Relaxed structures: Pna21 BiInO3(010) on C2/m BaBiO3(111)

1 cell of BiInO3(010) on 1 of BaBiO3(111), with [100] along [1-10]; the film is strained by +4.8% and +2.6% in the plane and −2.7% along its normal. The learned potential PET-MAD placed the film on the substrate, for up to three pairs of terminations. DFT then relaxed up to 6 Å on each side of the interface, with the rest of the substrate held and the rest of the film rigid, and the same atoms of each slab alone.

The interface (16 Ba, 30 Bi, 14 In and 90 O atoms), relaxed in r2SCAN+rVV10:
150
Lattice="6.1297 0 0 0.0374 8.7178 0 0 0 56" pbc="T T F"
O 1.384 8.537 6.627
O 5.198 4.206 6.681
Bi 3.339 4.167 7.515
Ba 0.077 1.999 7.585
O 3.271 1.897 7.715
Ba 0.174 6.297 7.673
Bi 3.009 8.537 7.821
O 3.076 6.429 7.877
O 4.96 8.492 8.612
O 1.153 3.945 9.082
O 4.202 4.19 9.504
O 1.972 8.65 9.601
O 0.086 6.284 10.51
Ba 2.96 2.105 10.736
Bi 6.025 4.185 10.698
Ba 2.962 6.267 10.729
Bi 6.055 8.528 10.724
O 5.798 2.1 10.943
O 1.617 4.171 11.946
O 4.225 8.228 12.087
O 4.783 4.508 12.412
O 1.262 8.565 12.553
O 3.197 1.941 13.531
Ba 6.014 1.996 13.762
Bi 2.973 4.204 13.788
Ba 6.062 6.412 13.814
Bi 2.992 8.563 13.788
O 2.749 6.466 14.046
O 4.723 8.56 15.023
O 1.164 3.9 15.164
O 1.721 0.18 15.489
O 4.33 4.237 15.631
O 0.173 6.331 16.608
Ba 2.99 6.386 16.839
Ba 3.001 2.084 16.892
Bi 6.06 4.235 16.866
Bi 6.079 8.594 16.866
O 5.818 2.139 17.123
O 1.661 4.233 18.1
O 4.269 8.29 18.242
O 4.827 4.57 18.567
O 1.306 8.627 18.708
O 3.241 2.003 19.685
Ba 6.058 2.058 19.917
Bi 3.017 4.266 19.943
Bi 3.036 8.625 19.943
Ba 6.106 6.474 19.969
O 2.793 6.528 20.2
O 4.767 8.622 21.178
O 1.208 3.962 21.319
O 1.765 0.242 21.644
O 4.374 4.299 21.785
O 0.217 6.393 22.763
Ba 3.045 2.146 23.046
Bi 6.104 4.297 23.02
Ba 3.034 6.447 22.994
Bi 6.123 8.656 23.02
O 5.862 2.201 23.278
O 1.705 4.295 24.255
O 4.314 8.351 24.396
O 4.871 4.632 24.721
O 1.35 8.689 24.863
O 3.288 2.019 25.897
Ba 0.02 2.051 26.076
Bi 3.075 4.397 26.074
O 2.802 6.525 26.079
Bi 3.076 8.644 26.079
Ba 0.03 6.528 26.158
O 4.769 8.433 27.34
O 1.713 0.08 27.664
O 1.268 4.383 27.695
O 4.52 4.784 28.059
O 5.741 2.157 28.647
Ba 2.99 2.299 28.809
Ba 2.925 6.671 29.057
Bi 5.786 0.158 29.375
Bi 6.059 4.201 29.361
O 3.73 0.262 30.014
O 0.602 6.076 30.117
O 1.403 3.277 30.55
O 4.736 3.523 30.922
O 4.274 6.715 31.428
O 5.987 0.48 31.662
In 0.192 2.523 32.175
Bi 2.869 4.405 32.217
In 0.122 6.582 32.181
Bi 3.796 8.636 32.209
O 0.59 4.647 32.939
O 2.309 2.441 32.968
O 1.904 7.356 33.145
O 5.073 7.439 33.885
O 5.238 2.473 33.993
O 3.524 4.705 34.318
In 3.213 6.755 34.847
In 3.211 2.36 34.884
Bi 0.587 8.639 34.861
Bi 5.86 4.318 34.969
O 2.927 0.29 35.447
O 1.206 6.768 35.771
O 1.391 3.047 35.923
O 4.451 3.038 36.545
O 4.257 6.737 36.711
O 5.966 0.289 37.01
In 0.134 2.355 37.576
Bi 2.796 4.267 37.618
In 0.167 6.715 37.63
Bi 3.638 8.626 37.591
O 0.444 4.647 38.2
O 2.175 2.376 38.494
O 1.985 7.397 38.657
O 5.045 7.399 39.277
O 5.238 2.377 39.445
O 3.507 4.647 39.741
Bi 5.859 4.267 40.324
In 3.23 6.714 40.309
In 3.198 2.354 40.365
Bi 0.574 8.627 40.352
O 2.897 0.288 40.928
O 1.189 6.732 41.223
O 1.384 3.038 41.394
O 4.451 3.038 42.011
O 4.257 6.737 42.177
O 5.966 0.289 42.476
In 0.134 2.355 43.042
Bi 2.796 4.267 43.084
In 0.167 6.715 43.095
Bi 3.638 8.626 43.057
O 0.444 4.647 43.666
O 2.175 2.376 43.96
O 1.985 7.397 44.123
O 4.965 7.396 44.739
O 5.235 2.381 44.928
O 3.534 4.683 45.172
Bi 0.501 8.654 45.714
In 3.197 2.289 45.833
Bi 5.815 4.365 45.751
In 3.164 6.71 45.841
O 2.72 0.249 46.543
O 1.048 6.668 46.466
O 1.471 3.149 46.808
O 4.242 2.917 47.555
O 5.795 0.233 47.718
O 4.076 6.707 47.803
In 6.068 2.266 48.259
In 6.141 6.679 48.331
Bi 2.379 4.021 48.676
O 0.27 4.587 48.685
Bi 3.126 8.571 48.687
O 1.702 2.142 49.341
O 1.626 7.36 49.373

The strained slab of Pna21 BiInO3(010) alone (14 Bi, 14 In and 42 O atoms), relaxed in r2SCAN+rVV10:
70
Lattice="6.1297 0 0 0.0374 8.7178 0 0 0 32" pbc="T T F"
O 4.805 3.014 6.965
O 4.73 6.508 6.996
O 0.001 0.224 7.646
Bi 3.308 4.217 7.665
Bi 4.063 8.38 7.672
In 0.281 2.315 8.01
In 0.36 6.618 8.082
O 2.349 2.356 8.536
O 0.594 4.583 8.618
O 2.195 7.254 8.773
O 4.969 7.5 9.535
O 3.67 4.602 9.796
O 5.365 2.311 9.863
In 3.258 2.346 10.497
In 3.231 6.654 10.504
Bi 0.585 0.002 10.601
Bi 5.934 4.287 10.618
O 2.867 0.313 11.158
O 1.194 6.741 11.407
O 1.456 3.03 11.59
O 4.445 3.032 12.208
O 4.251 6.732 12.374
O 5.96 0.284 12.673
In 0.127 2.35 13.239
Bi 2.79 4.262 13.281
In 0.16 6.71 13.292
Bi 3.631 8.621 13.254
O 0.438 4.642 13.862
O 2.168 2.371 14.157
O 1.979 7.392 14.32
O 5.039 7.394 14.939
O 5.232 2.371 15.108
O 3.501 4.642 15.404
In 3.192 2.349 16.027
Bi 5.853 4.262 15.986
In 3.223 6.709 15.972
Bi 0.567 8.622 16.015
O 2.891 0.282 16.59
O 1.183 6.727 16.886
O 1.378 3.033 17.056
O 4.445 3.032 17.674
O 4.251 6.732 17.84
O 5.96 0.284 18.139
In 0.127 2.35 18.705
Bi 2.79 4.262 18.747
Bi 3.631 8.621 18.72
In 0.16 6.71 18.758
O 0.438 4.642 19.328
O 2.168 2.371 19.622
O 1.979 7.392 19.786
O 4.958 7.391 20.401
O 5.228 2.376 20.59
O 3.528 4.678 20.835
Bi 5.808 4.36 21.414
Bi 0.495 8.649 21.377
In 3.191 2.284 21.496
In 3.158 6.705 21.504
O 1.042 6.663 22.128
O 2.713 0.244 22.206
O 1.465 3.144 22.47
O 4.236 2.911 23.218
O 5.788 0.228 23.381
O 4.07 6.702 23.466
In 6.062 2.261 23.922
In 6.135 6.674 23.994
Bi 2.373 4.016 24.338
O 0.264 4.582 24.348
Bi 3.12 8.566 24.35
O 1.695 2.137 25.004
O 1.62 7.355 25.036

The interface (16 Ba, 30 Bi, 14 In and 90 O atoms), relaxed in r2SCAN+rVV10:
150
Lattice="6.1297 0 0 0.0374 8.7178 0 0 0 57.6" pbc="T T F"
O 1.427 4.092 7.286
O 4.74 4.223 7.481
Ba 6.054 2.254 8.403
Bi 3.014 4.151 8.503
Ba 0.032 6.036 8.514
Bi 3.045 8.529 8.566
O 3.19 2.045 8.811
O 2.83 6.242 8.89
O 4.965 8.451 9.353
O 1.217 3.911 10.007
O 1.943 8.624 10.345
O 4.282 4.214 10.378
O 0.09 6.272 11.376
Bi 6.07 8.513 11.525
Ba 2.95 2.059 11.588
Bi 6.023 4.182 11.617
Ba 2.949 6.283 11.591
O 5.821 2.095 11.792
O 1.617 4.171 12.822
O 4.225 8.228 12.963
O 4.783 4.508 13.288
O 1.262 8.565 13.43
O 3.197 1.941 14.407
Ba 6.014 1.996 14.638
Bi 2.973 4.204 14.665
Ba 6.062 6.412 14.691
Bi 2.992 8.563 14.665
O 2.749 6.466 14.922
O 4.723 8.56 15.899
O 1.164 3.9 16.041
O 1.721 0.18 16.366
O 4.33 4.237 16.507
O 0.173 6.331 17.485
Bi 6.06 4.235 17.742
Ba 2.99 6.386 17.716
Bi 6.079 8.594 17.742
Ba 3.001 2.084 17.768
O 5.818 2.139 17.999
O 1.661 4.233 18.977
O 4.269 8.29 19.118
O 4.827 4.57 19.443
O 1.306 8.627 19.584
O 3.241 2.003 20.562
Ba 6.058 2.058 20.793
Bi 3.017 4.266 20.819
Ba 6.106 6.474 20.846
Bi 3.036 8.625 20.819
O 2.793 6.528 21.077
O 4.767 8.622 22.054
O 1.208 3.962 22.195
O 1.765 0.242 22.52
O 4.374 4.299 22.662
O 0.217 6.393 23.639
Ba 3.045 2.146 23.923
Bi 6.104 4.297 23.897
Ba 3.034 6.447 23.871
Bi 6.123 8.656 23.897
O 5.862 2.201 24.154
O 1.705 4.295 25.132
O 4.314 8.351 25.273
O 4.871 4.632 25.598
O 1.35 8.689 25.739
O 3.204 2.019 26.904
Ba 6.127 2.185 26.987
Bi 3.049 4.35 27.005
Bi 3.066 8.636 26.953
Ba 0.03 6.484 27.08
O 2.871 6.558 27.157
O 4.847 8.599 28.18
O 1.417 4.236 28.531
O 1.619 0.078 28.63
O 4.651 4.533 28.606
O 5.897 2.101 29.706
Ba 2.994 2.122 29.858
Bi 6.057 0.033 30.007
Ba 3.06 6.491 30.014
O 0.134 6.678 29.975
Bi 5.969 4.29 30.182
O 4.182 0.034 30.931
O 3.861 4.097 31.248
O 1.364 0.373 31.572
O 3.786 6.536 32.758
In 3.282 8.637 32.874
Bi 0.565 2.026 33.213
In 3.3 4.485 33.17
Bi 6.088 6.904 33.221
O 5.304 0.244 33.536
O 2.76 1.935 33.574
O 1.341 4.472 33.889
O 1.768 7.888 34.216
O 4.66 3.907 34.688
O 5.433 6.912 35.196
O 0.439 1.896 35.347
Bi 3.873 2.183 35.683
In 0.519 4.18 35.831
Bi 3.223 6.511 35.875
In 0.601 8.53 35.859
O 1.207 5.983 36.733
O 2.693 8.472 36.683
O 2.468 3.404 36.791
O 5.444 3.423 37.49
O 5.675 8.441 37.656
O 3.928 6.171 37.955
In 3.631 4.106 38.521
Bi 0.164 6.552 38.536
Bi 0.968 2.194 38.563
In 3.635 8.463 38.575
O 3.321 1.814 39.145
O 1.59 4.084 39.439
O 1.817 7.781 39.602
O 4.886 7.779 40.222
O 4.656 4.084 40.39
O 0.258 1.814 40.686
Bi 4.035 2.193 41.269
In 0.567 4.107 41.31
Bi 3.229 6.551 41.297
In 0.573 8.464 41.254
O 0.868 6.173 41.873
O 2.613 8.446 42.168
O 2.38 3.422 42.339
O 5.444 3.423 42.956
O 5.675 8.441 43.122
O 3.928 6.171 43.421
Bi 0.968 2.194 44.029
In 3.631 4.106 43.987
Bi 0.164 6.552 44.002
In 3.635 8.463 44.041
O 3.321 1.814 44.611
O 1.59 4.084 44.905
O 1.817 7.781 45.068
O 4.967 7.782 45.684
O 4.66 4.08 45.873
O 0.231 1.778 46.117
Bi 4.08 2.095 46.696
Bi 3.301 6.524 46.659
In 0.568 4.172 46.778
In 0.638 8.469 46.786
O 2.754 8.51 47.411
O 1.045 6.212 47.489
O 2.294 3.311 47.753
O 5.652 3.544 48.5
O 4.1 6.228 48.663
O 5.856 8.471 48.748
In 3.826 4.195 49.204
In 3.791 8.499 49.276
O 3.495 1.873 49.631
Bi 1.385 2.439 49.621
Bi 0.676 6.607 49.632
O 2.063 4.319 50.286
O 2.176 7.818 50.318
